Relaxed structures: I4/mcm Mo5Si3(101) on R-3 SbI3(10-11)

3 cells of Mo5Si3(101) on 3 of SbI3(10-11), with [11-1] along [1-210]; the film is strained by +4.6% and −1.2% in the plane and −1.2% along its normal. The learned potential PET-MAD placed the film on the substrate, for up to three pairs of terminations. DFT then relaxed up to 6 Å on each side of the interface, with the rest of the substrate held and the rest of the film rigid, and the same atoms of each slab alone.

The interface (54 I, 90 Mo, 18 Sb and 54 Si atoms), relaxed in r2SCAN+rVV10:
216
Lattice="7.4315 0 0 -3.7157 21.7159 0 0 0 44.8" pbc="T T F"
I 2.483 4.489 7.178
I -1.232 11.727 7.178
I 2.483 18.966 7.178
I 4.871 1.205 8.249
I 1.156 8.444 8.249
I -2.56 15.682 8.249
Sb 3.454 6.519 8.77
Sb -0.262 13.757 8.77
Sb 3.454 20.996 8.77
I 6.118 5.066 9.342
I 2.403 12.304 9.342
I -1.313 19.543 9.342
I 1.197 1.866 10.377
I 4.913 9.104 10.377
I 1.197 16.343 10.377
Sb 3.475 0.235 10.775
Sb -0.241 7.474 10.775
Sb 3.475 14.712 10.775
I 2.492 5.694 11.263
I -1.223 12.932 11.263
I 2.492 20.171 11.263
I 4.919 2.458 12.37
I 1.203 9.697 12.37
I -2.512 16.936 12.37
I 6.228 6.297 13.378
I 2.512 13.535 13.378
I -1.203 20.774 13.378
I 1.276 3.093 14.416
I 4.992 10.332 14.416
I 1.276 17.57 14.416
Sb 3.716 1.423 14.914
Sb 0 8.662 14.914
Sb 3.716 15.9 14.914
I 2.479 6.952 15.488
I -1.237 14.19 15.488
I 2.479 21.429 15.488
I 4.952 3.711 16.407
I 1.237 10.95 16.407
I -2.479 18.188 16.407
Sb 0 2.001 16.981
Sb 3.716 9.24 16.981
Sb 0 16.478 16.981
I 2.44 0.331 17.479
I -1.276 7.569 17.479
I 2.44 14.808 17.479
I 1.203 4.366 18.517
I 4.919 11.604 18.517
I 1.203 18.843 18.517
I 6.179 0.89 19.451
I 2.508 8.254 19.638
I -1.226 15.505 19.631
I 4.843 4.866 20.258
I -2.268 19.518 20.448
Sb -0.289 3.409 20.838
Sb 0.011 17.782 20.893
I 1.435 12.106 20.959
I -1.119 8.856 21.117
Sb 3.856 10.457 21.116
I 2.494 16.24 21.178
I 2.362 1.77 21.918
I 0.555 5.684 22.611
I 4.504 13.804 23.274
I 3.318 21.116 23.328
Sb 2.829 4.141 23.651
I 4.358 6.909 23.745
I 0.923 8.894 24.148
I -0.363 16.236 24.084
I 5.698 2.969 24.175
Sb 4.344 10.412 24.311
Sb 3.097 17.552 24.4
I 1.05 12.747 24.743
I -0.207 20.196 24.693
Mo 4.596 15.482 25.501
Mo 6.944 0.906 25.601
Mo 5.833 8.325 25.602
Mo 2.155 10.599 26.117
Mo 0.865 17.886 26.085
Mo 3.404 3.411 26.215
Si -0.661 6.068 26.53
Mo 4.248 6.2 26.53
Si 1.055 2.619 26.568
Si -1.942 13.338 26.604
Mo 3.016 13.427 26.623
Si -3.196 20.508 26.576
Mo 1.189 7.792 26.714
Mo -0.047 15.055 26.699
Si -1.523 17.159 26.747
Mo 1.766 20.665 26.66
Mo 2.415 0.453 26.785
Si -0.225 9.952 26.785
Mo 6.04 3.63 26.913
Si 2.38 15.929 26.897
Si 3.601 8.673 27.004
Mo 4.777 10.914 26.965
Mo 3.503 18.16 27.038
Si 4.791 1.445 27.091
Mo 1.491 5.012 27.445
Mo 0.176 12.303 27.487
Mo -1.07 19.502 27.502
Mo 5.942 8.104 28.246
Mo 4.68 15.349 28.246
Mo 7.183 0.862 28.261
Si 3.835 4.45 28.494
Si 2.573 11.652 28.474
Si 1.34 18.862 28.487
Mo 2.596 2.248 28.814
Mo 3.265 6.929 28.788
Mo 1.38 9.47 28.828
Mo 2.034 14.182 28.77
Mo 0.124 16.691 28.805
Mo 0.807 21.372 28.834
Si 0.181 3.325 28.862
Si -1.073 10.568 28.931
Si -2.309 17.792 28.939
Mo 6.064 5.551 29.04
Mo 4.814 12.795 29.069
Mo 3.585 20.063 29.097
Si 0.666 7.031 29.212
Si -0.59 14.288 29.225
Si -1.809 21.521 29.235
Mo 5.187 2.54 29.593
Mo 3.958 9.767 29.625
Mo 2.718 17.006 29.637
Mo 1.626 4.885 30.318
Mo 0.386 12.13 30.334
Mo -0.848 19.354 30.337
Si 6.187 0.352 30.71
Si 4.941 7.577 30.692
Si 3.704 14.816 30.692
Mo 0.773 1.849 30.929
Mo -0.465 9.072 30.94
Mo -1.7 16.312 30.941
Mo 3.585 0.439 31.04
Si 6.688 4.066 31.041
Mo 2.346 7.678 31.04
Si 5.449 11.304 31.041
Mo 1.108 14.916 31.04
Si 4.21 18.543 31.041
Mo 4.23 5.187 31.148
Mo 2.992 12.426 31.148
Mo 1.753 19.665 31.148
Si 3.06 3 31.392
Si 1.821 10.239 31.392
Si 0.582 17.477 31.392
Mo -0.343 6.515 31.782
Mo -1.581 13.753 31.782
Mo -2.82 20.992 31.782
Mo 5.388 2.347 32.458
Mo 4.15 9.586 32.458
Mo 2.911 16.825 32.458
Si 1.988 5.86 32.844
Si 0.749 13.098 32.844
Si -0.489 20.337 32.844
Mo 0.817 3.679 33.097
Mo -0.422 10.917 33.097
Mo -1.66 18.156 33.097
Mo 2.691 1.181 33.189
Si 5.766 4.821 33.168
Mo 1.453 8.42 33.189
Si 4.528 12.059 33.168
Mo 0.214 15.659 33.189
Si 3.289 19.298 33.168
Mo 4.244 7.026 33.293
Mo 3.005 14.265 33.293
Mo 1.766 21.503 33.293
Si 0.05 1.272 33.537
Si -1.189 8.511 33.537
Si -2.427 15.749 33.537
Mo 3.415 3.974 33.944
Mo 2.177 11.212 33.944
Mo 0.938 18.451 33.944
Mo -0.174 6.335 34.609
Mo -1.412 13.573 34.609
Mo -2.651 20.812 34.609
Si 4.456 1.819 34.999
Si 3.218 9.058 34.999
Si 1.979 16.296 34.999
Mo 6.417 3.352 35.144
Mo 5.179 10.591 35.144
Mo 3.94 17.83 35.144
Si 4.845 5.603 35.309
Si 3.606 12.841 35.309
Si 2.367 20.08 35.309
Mo 1.743 1.918 35.369
Mo 2.43 6.677 35.441
Mo 0.505 9.157 35.369
Mo 1.191 13.916 35.441
Mo -0.734 16.395 35.369
Mo -0.048 21.154 35.441
Si 1.262 4.463 35.727
Si 0.024 11.702 35.727
Si -1.215 18.941 35.727
Mo 6.587 0.737 36.136
Mo 5.348 7.976 36.136
Mo 4.11 15.214 36.136
Mo 3.654 3.835 36.633
Mo 2.415 11.074 36.633
Mo 1.177 18.312 36.633
Mo 6.394 5.046 37.133
Mo 5.155 12.285 37.133
Mo 3.917 19.523 37.133
Si 1.427 0.046 37.184
Si 0.188 7.284 37.184
Si -1.05 14.523 37.184
Mo 3.709 1.118 37.366
Mo 0.813 2.667 37.435
Mo 2.471 8.356 37.366
Mo -0.425 9.906 37.435
Mo 1.232 15.595 37.366
Mo -1.664 17.145 37.435
Si 4.008 6.254 37.545
Si 2.769 13.492 37.545
Si 1.531 20.731 37.545
Si 5.714 2.662 37.647
Si 4.475 9.9 37.647
Si 3.237 17.139 37.647

The strained slab of I4/mcm Mo5Si3(101) alone (90 Mo and 54 Si atoms), relaxed in r2SCAN+rVV10:
144
Lattice="7.4315 0 0 -3.7157 21.7159 0 0 0 25.6" pbc="T T F"
Mo 7.036 0.96 6.872
Mo 5.797 8.198 6.872
Mo 4.558 15.437 6.872
Mo 3.507 3.463 7.461
Si -0.709 5.948 7.477
Mo 2.268 10.702 7.46
Si -1.947 13.187 7.477
Mo 1.03 17.94 7.46
Si -3.186 20.425 7.477
Si 1.081 2.764 7.592
Si -0.157 10.003 7.592
Si -1.396 17.242 7.592
Mo 4.2 6.026 7.787
Mo 2.962 13.265 7.787
Mo 1.723 20.503 7.787
Mo 2.38 0.474 7.896
Si 4.769 1.325 7.908
Mo 1.141 7.712 7.896
Si 3.53 8.563 7.909
Mo -0.097 14.951 7.896
Si 2.291 15.802 7.909
Mo 6.008 3.554 8.053
Mo 4.769 10.792 8.054
Mo 3.531 18.031 8.053
Mo 1.415 5.076 8.611
Mo 0.176 12.315 8.611
Mo -1.062 19.554 8.611
Mo 7.14 0.866 9.285
Mo 5.901 8.104 9.285
Mo 4.663 15.343 9.285
Si 3.774 4.435 9.749
Si 2.535 11.674 9.749
Si 1.297 18.912 9.749
Mo 2.566 2.221 9.893
Mo 3.264 6.957 9.918
Mo 1.328 9.46 9.893
Mo 2.025 14.196 9.918
Mo 0.089 16.698 9.893
Mo 0.787 21.435 9.918
Si 0.147 3.328 9.977
Si -1.091 10.566 9.978
Si -2.33 17.805 9.977
Mo 6.048 5.549 10.138
Mo 4.81 12.788 10.138
Mo 3.571 20.026 10.138
Si 0.633 7.039 10.355
Si -0.606 14.278 10.355
Si -1.844 21.517 10.355
Mo 5.192 2.526 10.72
Mo 3.954 9.765 10.72
Mo 2.715 17.003 10.72
Mo 1.606 4.896 11.433
Mo 0.367 12.135 11.433
Mo -0.872 19.374 11.433
Si 6.181 0.353 11.799
Si 4.942 7.592 11.799
Si 3.704 14.831 11.799
Mo 0.76 1.869 12.037
Mo -0.478 9.108 12.037
Mo -1.717 16.346 12.037
Mo 3.574 0.456 12.145
Si 6.677 4.083 12.146
Mo 2.335 7.695 12.145
Si 5.438 11.322 12.146
Mo 1.097 14.934 12.145
Si 4.199 18.56 12.146
Mo 4.219 5.204 12.253
Mo 2.981 12.443 12.253
Mo 1.742 19.682 12.253
Si 3.049 3.017 12.496
Si 1.81 10.256 12.496
Si 0.571 17.495 12.496
Mo -0.354 6.532 12.887
Mo -1.592 13.771 12.887
Mo -2.831 21.009 12.887
Mo 5.377 2.365 13.562
Mo 4.138 9.603 13.562
Mo 2.9 16.842 13.562
Si 1.977 5.877 13.949
Si 0.738 13.116 13.949
Si -0.501 20.354 13.949
Mo 0.806 3.696 14.202
Mo -0.433 10.934 14.202
Mo -1.672 18.173 14.202
Mo 2.68 1.199 14.293
Si 5.755 4.838 14.272
Mo 1.442 8.437 14.293
Si 4.517 12.076 14.272
Mo 0.203 15.676 14.293
Si 3.278 19.315 14.272
Mo 4.232 7.043 14.398
Mo 2.994 14.282 14.398
Mo 1.755 21.52 14.398
Si 0.039 1.289 14.642
Si -1.2 8.528 14.642
Si -2.438 15.767 14.642
Mo 3.404 3.991 15.048
Mo 2.166 11.229 15.048
Mo 0.927 18.468 15.048
Mo -0.185 6.352 15.713
Mo -1.423 13.591 15.713
Mo -2.662 20.829 15.713
Si 4.445 1.836 16.103
Si 3.207 9.075 16.103
Si 1.968 16.314 16.103
Mo 6.406 3.37 16.248
Mo 5.168 10.608 16.248
Mo 3.929 17.847 16.248
Si 4.833 5.62 16.414
Si 3.595 12.858 16.414
Si 2.356 20.097 16.414
Mo 1.732 1.935 16.474
Mo 2.418 6.694 16.545
Mo 0.494 9.174 16.474
Mo 1.18 13.933 16.545
Mo -0.745 16.413 16.474
Mo -0.059 21.172 16.545
Si 1.251 4.481 16.831
Si 0.013 11.719 16.831
Si -1.226 18.958 16.831
Mo 6.576 0.754 17.24
Mo 5.337 7.993 17.24
Mo 4.098 15.232 17.24
Mo 3.643 3.852 17.738
Mo 2.404 11.091 17.738
Mo 1.166 18.33 17.738
Mo 6.383 5.063 18.238
Mo 5.144 12.302 18.238
Mo 3.906 19.541 18.238
Si 1.416 0.063 18.289
Si 0.177 7.301 18.289
Si -1.062 14.54 18.289
Mo 3.698 1.135 18.471
Mo 0.802 2.685 18.54
Mo 2.46 8.374 18.471
Mo -0.436 9.923 18.54
Mo 1.221 15.612 18.471
Mo -1.675 17.162 18.54
Si 3.997 6.271 18.649
Si 2.758 13.51 18.649
Si 1.52 20.748 18.649
Si 5.703 2.679 18.752
Si 4.464 9.918 18.752
Si 3.226 17.156 18.752

The interface (54 I, 90 Mo, 18 Sb and 54 Si atoms), relaxed in r2SCAN+rVV10:
216
Lattice="7.4315 0 0 -3.7157 21.7159 0 0 0 44.8" pbc="T T F"
I 1.231 0.634 6.792
I 4.947 7.873 6.792
I 1.231 15.112 6.792
I 5.016 1.2 8.859
I 1.3 8.438 8.859
I -2.415 15.677 8.859
Sb 3.906 7 9.183
Sb 0.19 14.238 9.183
Sb -3.526 21.477 9.183
I 6.288 5.059 9.885
I 2.572 12.298 9.885
I -1.143 19.536 9.885
I 1.198 1.8 10.805
I 4.914 9.038 10.805
I 1.198 16.277 10.805
Sb 0.161 7.197 11.451
Sb 3.876 14.436 11.451
Sb 0.161 21.675 11.451
I 2.444 5.616 11.99
I -1.272 12.854 11.99
I 2.444 20.093 11.99
I 4.919 2.458 12.967
I 1.203 9.697 12.967
I -2.512 16.936 12.967
I 6.228 6.297 13.974
I 2.512 13.535 13.974
I -1.203 20.774 13.974
I 1.276 3.093 15.012
I 4.992 10.332 15.012
I 1.276 17.57 15.012
Sb 3.716 1.423 15.51
Sb 0 8.662 15.51
Sb 3.716 15.9 15.51
I 2.479 6.952 16.085
I -1.237 14.19 16.085
I 2.479 21.429 16.085
I 4.952 3.711 17.003
I 1.237 10.95 17.003
I -2.479 18.188 17.003
Sb 0 2.001 17.577
Sb 3.716 9.24 17.577
Sb 0 16.478 17.577
I 2.44 0.331 18.076
I -1.276 7.569 18.076
I 2.44 14.808 18.076
I 1.203 4.366 19.113
I 4.919 11.604 19.113
I 1.203 18.843 19.113
I 2.761 8.144 20.106
I 6.116 0.979 20.158
I -1.265 15.642 20.229
I -2.426 19.753 21.102
I 5.134 5.046 21.316
Sb -0.017 3.241 21.48
I -0.519 8.92 21.641
Sb 4.411 10.423 21.66
Sb -0.553 17.948 21.956
I 2.464 1.742 22.137
I 2.144 12.315 22.203
I -1.335 12.575 22.471
I 3.078 16.356 22.551
I 2.762 8.467 23.953
I 0.9 4.836 24.265
Sb -2.497 17.529 24.299
I 1.219 19.291 24.325
I 5.472 1.377 24.501
I 0.215 15.388 24.565
Sb 4.052 4.261 24.834
I 6.075 7.616 24.766
I -1.889 21.087 25.005
I 4.288 13.479 25.115
Sb 0.659 11.31 25.319
Mo 3.192 1.338 26.44
Mo 4.092 8.545 26.362
Mo -1.944 15.777 26.366
Mo 0.172 20.344 26.749
Mo -2.774 18.746 26.822
Si 0.729 2.207 26.918
Mo 2.216 4.309 26.883
Si 0.225 5.781 26.944
Mo 5.091 5.839 26.867
Si 1.807 9.394 26.91
Mo -1.058 13.051 26.903
Si 3.112 16.685 26.903
Si 2.671 20.267 26.895
Mo 3.265 11.494 26.997
Si 1.443 13.155 26.978
Mo 5.753 1.02 27.265
Mo -0.477 8.204 27.303
Mo 0.783 15.545 27.274
Si 4.549 3.265 27.416
Si 5.586 10.374 27.389
Si -0.495 17.699 27.382
Mo 2.369 7.025 27.744
Mo 3.601 14.307 27.739
Mo -2.574 21.496 27.715
Mo -0.6 3.844 28.424
Mo 0.571 11.101 28.413
Mo 1.846 18.339 28.415
Si 3.517 0.342 28.74
Si -1.455 14.842 28.746
Si 4.722 7.605 28.774
Mo -2.038 12.315 29.03
Mo -2.659 17.014 29.049
Mo -0.771 19.573 29.01
Mo 2.331 2.542 29.056
Mo 4.153 5.101 29.064
Mo 3.49 9.744 29.083
Si -0.101 1.455 29.152
Si 1.079 8.708 29.175
Si 2.344 15.956 29.172
Mo 2.01 20.941 29.333
Si 1.532 4.954 29.42
Mo -0.493 6.475 29.36
Si 2.751 12.198 29.42
Mo 0.737 13.719 29.378
Si 4.037 19.445 29.372
Mo 4.882 2.224 29.9
Mo -1.342 9.474 29.914
Mo -0.089 16.725 29.895
Mo 2.535 7.127 30.556
Mo 3.775 14.362 30.582
Mo -2.413 21.588 30.584
Si 5.865 4.435 30.903
Si -0.351 11.671 30.913
Si 0.909 18.926 30.89
Mo 0.444 2.957 31.189
Mo 1.669 10.216 31.198
Mo 2.925 17.453 31.19
Si 6.384 0.718 31.303
Mo 3.251 4.353 31.274
Si 0.181 7.963 31.316
Mo 4.472 11.591 31.271
Si 1.423 15.211 31.314
Mo -1.7 18.828 31.26
Mo 5.114 6.819 31.394
Mo -1.075 14.058 31.382
Mo 0.167 21.301 31.384
Si 2.724 1.778 31.638
Si 3.962 9.017 31.638
Si -2.231 16.256 31.638
Mo 0.56 5.503 32.029
Mo 1.799 12.741 32.029
Mo 3.038 19.98 32.029
Mo 5.052 2.431 32.705
Mo -1.141 9.67 32.705
Mo 0.098 16.909 32.705
Si 2.891 6.157 33.091
Si 4.129 13.396 33.091
Si -2.064 20.635 33.091
Mo 0.478 1.105 33.338
Mo 1.717 8.344 33.338
Mo 2.956 15.582 33.338
Mo 2.352 3.596 33.445
Si -0.768 7.197 33.417
Mo 3.59 10.835 33.445
Si 0.471 14.435 33.417
Mo -2.603 18.073 33.445
Si 1.709 21.674 33.417
Mo 5.149 4.985 33.542
Mo -1.044 12.223 33.542
Mo 0.195 19.462 33.542
Si -0.287 3.487 33.812
Si 0.952 10.726 33.812
Si 2.19 17.965 33.812
Mo 3.076 0.797 34.197
Mo 4.315 8.036 34.197
Mo -1.878 15.275 34.197
Mo 0.705 5.654 34.823
Mo 1.943 12.892 34.823
Mo 3.182 20.131 34.823
Si 4.115 2.95 35.241
Si 5.353 10.189 35.241
Si -0.84 17.427 35.241
Mo 6.093 1.429 35.401
Mo -0.1 8.667 35.401
Mo 1.139 15.906 35.401
Si 5.752 6.426 35.569
Si -0.441 13.665 35.569
Si 0.798 20.903 35.569
Mo 1.453 2.862 35.659
Mo 3.334 5.356 35.721
Mo 2.691 10.101 35.659
Mo 4.572 12.595 35.721
Mo 3.93 17.339 35.659
Mo -1.621 19.833 35.721
Si 0.925 0.338 35.788
Si 2.164 7.577 35.788
Si 3.402 14.816 35.788
Mo 6.221 4.033 36.398
Mo 0.028 11.272 36.398
Mo 1.267 18.511 36.398
Mo 3.314 0.924 36.99
Mo 4.552 8.163 36.99
Mo -1.641 15.402 36.99
Mo -0.064 6.891 37.4
Mo 1.175 14.13 37.4
Mo 2.413 21.369 37.4
Si 1.021 4.557 37.585
Si 2.259 11.796 37.585
Si 3.498 19.035 37.585
Mo 0.547 1.915 37.743
Mo 3.422 3.662 37.653
Mo 1.786 9.154 37.743
Mo 4.661 10.901 37.653
Mo 3.024 16.392 37.743
Mo -1.532 18.139 37.653
Si 5.445 2.065 37.904
Si 5.008 5.735 37.899
Si -0.748 9.303 37.904
Si -1.185 12.974 37.899
Si 0.491 16.542 37.904
Si 0.054 20.213 37.899
Mo 2.589 6.544 38.026
Mo 3.828 13.783 38.026
Mo -2.365 21.021 38.026

The strained slab of I4/mcm Mo5Si3(101) alone (90 Mo and 54 Si atoms), relaxed in r2SCAN+rVV10:
144
Lattice="7.4315 0 0 -3.7157 21.7159 0 0 0 25.6" pbc="T T F"
Mo 3.045 1.28 7.11
Mo 4.284 8.521 7.112
Mo -1.909 15.759 7.112
Si 0.653 2.162 7.243
Si 0.16 5.833 7.24
Si 1.892 9.4 7.243
Si 1.399 13.072 7.24
Si 3.13 16.639 7.243
Si 2.637 20.311 7.24
Mo 5.032 6.005 7.355
Mo -1.161 13.244 7.355
Mo 0.078 20.482 7.354
Mo 2.222 4.288 7.515
Mo 3.461 11.527 7.515
Mo -2.732 18.766 7.515
Si 4.569 3.299 7.553
Si -1.623 10.538 7.552
Si -0.384 17.777 7.552
Mo 5.724 1.029 7.724
Mo -0.468 8.268 7.723
Mo 0.77 15.507 7.724
Mo 2.292 6.986 8.168
Mo 3.53 14.225 8.168
Mo -2.662 21.463 8.168
Mo -0.646 3.866 8.765
Mo 0.593 11.105 8.765
Mo 1.831 18.343 8.765
Si 3.442 0.301 9.355
Si 4.68 7.539 9.356
Si -1.513 14.777 9.356
Mo 2.273 2.536 9.478
Mo 4.155 5.024 9.452
Mo 3.511 9.774 9.478
Mo -2.038 12.263 9.452
Mo -2.682 17.013 9.477
Mo -0.8 19.502 9.452
Si -0.153 1.495 9.579
Si 1.086 8.733 9.579
Si 2.324 15.972 9.579
Mo -0.483 6.471 9.734
Mo 0.756 13.71 9.735
Mo 1.994 20.949 9.734
Si 1.513 4.963 9.918
Si 2.752 12.202 9.918
Si 3.991 19.441 9.918
Mo 4.845 2.256 10.306
Mo -1.348 9.494 10.306
Mo -0.11 16.733 10.306
Mo 2.509 7.124 10.993
Mo 3.748 14.362 10.993
Mo -2.445 21.601 10.993
Si 5.869 4.434 11.313
Si -0.323 11.672 11.313
Si 0.915 18.911 11.313
Mo 0.427 2.957 11.607
Mo 1.666 10.195 11.607
Mo 2.904 17.434 11.607
Si 6.347 0.723 11.724
Mo 3.256 4.332 11.708
Si 0.154 7.961 11.724
Mo 4.494 11.571 11.708
Si 1.393 15.2 11.724
Mo -1.699 18.809 11.708
Mo 5.106 6.796 11.844
Mo -1.087 14.035 11.844
Mo 0.151 21.273 11.844
Si 2.717 1.766 12.068
Si 3.955 9.004 12.068
Si -2.237 16.243 12.068
Mo 0.553 5.49 12.459
Mo 1.792 12.729 12.459
Mo 3.031 19.967 12.459
Mo 5.045 2.419 13.135
Mo -1.147 9.657 13.135
Mo 0.091 16.896 13.135
Si 2.884 6.145 13.521
Si 4.122 13.383 13.521
Si -2.071 20.622 13.521
Mo 0.471 1.093 13.768
Si -0.775 7.184 13.847
Mo 1.71 8.331 13.768
Si 0.464 14.423 13.847
Mo 2.949 15.57 13.768
Si 1.702 21.662 13.847
Mo 2.345 3.584 13.875
Mo 3.583 10.822 13.875
Mo -2.61 18.061 13.875
Mo 5.142 4.972 13.972
Mo -1.051 12.211 13.972
Mo 0.188 19.45 13.972
Si -0.294 3.475 14.242
Si 0.945 10.713 14.242
Si 2.183 17.952 14.242
Mo 3.07 0.785 14.627
Mo 4.308 8.023 14.627
Mo -1.885 15.262 14.627
Mo 0.698 5.641 15.253
Mo 1.937 12.88 15.253
Mo 3.175 20.118 15.253
Si 4.108 2.938 15.671
Si 5.346 10.176 15.671
Si -0.846 17.415 15.671
Mo 6.086 1.416 15.831
Mo -0.107 8.655 15.831
Mo 1.132 15.893 15.831
Si 5.745 6.413 15.999
Si -0.448 13.652 15.999
Si 0.791 20.891 15.999
Mo 1.446 2.849 16.089
Mo 2.684 10.088 16.089
Mo 3.923 17.327 16.089
Si 0.918 0.326 16.219
Mo 3.327 5.343 16.151
Si 2.157 7.564 16.219
Mo 4.565 12.582 16.151
Si 3.396 14.803 16.219
Mo -1.627 19.821 16.151
Mo 6.214 4.021 16.828
Mo 0.022 11.259 16.828
Mo 1.26 18.498 16.828
Mo 3.307 0.912 17.42
Mo 4.545 8.15 17.42
Mo -1.648 15.389 17.42
Mo -0.071 6.879 17.83
Mo 1.168 14.117 17.83
Mo 2.406 21.356 17.83
Si 1.014 4.545 18.015
Si 2.253 11.783 18.015
Si 3.491 19.022 18.015
Mo 3.415 3.649 18.083
Mo 4.654 10.888 18.083
Mo -1.539 18.127 18.083
Mo 0.54 1.902 18.174
Mo 1.779 9.141 18.174
Mo 3.017 16.38 18.174
Si 5.438 2.052 18.334
Si 5.001 5.723 18.329
Si -0.755 9.291 18.334
Si -1.192 12.961 18.329
Si 0.484 16.529 18.334
Si 0.047 20.2 18.329
Mo 2.582 6.532 18.457
Mo 3.821 13.77 18.457
Mo -2.372 21.009 18.457
